Relaxed point defects in Sr2BeSi2O7 (P-421m)

Each is one defect in a periodic cell, named by the atoms that it adds and removes. Nearby atoms may have rearranged, and its site needn't be the most stable one. Unless it was free, the lattice is the bulk crystal's, which may come from another functional.

One Si vacancy (Be8O56Si15Sr16), relaxed in r2SCAN:
95
Lattice="-7.5775 -7.5775 0 7.5775 -7.5775 0 0 22.7326 10.4554" pbc="T T T"
Be -3.741 -11.34 0.03
Be 7.529 -7.582 0.002
Si -4.923 -8.688 0.184
Si -2.767 -6.462 0.171
Si 4.815 -6.479 0.263
O 3.231 -10.147 0.713
O -3.825 -7.576 0.79
O -1.337 -6.93 0.831
O -3.214 -5.064 0.86
O 4.558 -4.944 0.867
O 3.143 -2.498 0.896
O 1.257 -0.631 0.879
O -1.286 0.615 0.878
O 3.715 -7.387 0.985
O -0.934 -10.198 1.411
O -6.478 -4.853 1.377
O -1.091 -2.78 1.388
O 1.045 -4.859 1.454
Sr -6.192 -2.578 2.469
Sr -2.581 -1.174 2.522
Sr -1.193 2.539 2.539
Sr -1.277 -5.02 2.578
Sr 1.208 -2.517 2.579
Sr 2.655 -6.224 2.721
Sr 5.012 -1.276 2.678
Sr 2.518 1.216 2.684
O 2.723 -1.067 3.843
O -4.874 -1.043 3.781
O 4.832 1.036 3.812
O -2.669 1.097 3.828
O -2.518 -3.141 4.315
O -0.622 -1.263 4.344
O -6.948 1.304 4.348
O 2.521 3.163 4.323
O -0.625 6.318 4.331
O -0.024 -3.779 4.427
O 0.637 1.29 4.374
O -5.085 3.22 4.391
O 0.053 3.82 4.429
O -2.48 4.412 4.353
Si -1.123 -2.662 5.023
Si -6.495 2.71 5.048
Si -1.072 4.909 5.027
Si 1.129 2.695 5.053
Be 0.004 -0.004 5.248
Be 3.803 3.797 5.204
Be -0.001 7.595 5.215
Be -3.776 3.806 5.251
Si -2.663 1.109 5.421
Si -4.887 6.475 5.446
Si 2.68 6.482 5.38
Si -2.692 8.681 5.416
O -3.798 7.594 6.048
O 3.792 7.58 5.982
O -1.277 0.624 6.142
O -3.16 2.505 6.118
O 4.426 2.52 6.087
O -4.378 5.086 6.141
O 3.16 5.083 6.08
O -6.292 6.936 6.146
O 1.289 6.962 6.096
O -1.286 8.209 6.103
O -1.032 4.866 6.629
O 1.028 10.314 6.648
O -1.08 12.432 6.626
O 1.101 2.721 6.656
Sr 1.257 5.026 7.77
Sr 2.497 8.782 7.841
Sr -1.283 10.108 7.811
Sr 6.315 10.17 7.757
Sr 1.283 12.567 7.831
Sr -2.565 13.896 7.846
Sr -2.527 6.334 7.944
Sr -5.018 8.757 7.998
O -4.861 14.086 9.04
O -2.716 16.193 9.028
O -2.758 8.639 9.088
O 2.856 13.892 9.15
O 2.499 10.668 9.495
O 5.137 11.869 9.485
O 0.6 8.841 9.55
O -2.488 12.116 9.601
O 6.947 13.83 9.574
O -0.545 13.907 9.56
O 0.65 16.406 9.639
O 2.542 18.278 9.623
O -0.017 11.355 9.661
O 0.05 18.915 9.664
Si 1.1 10.236 10.23
Be -0.338 15.33 10.171
Si -1.094 19.993 10.245
Be 3.802 11.299 10.315
Si -1.058 12.505 10.271
O 2.267 13.333 10.329
Si 1.138 17.837 10.317
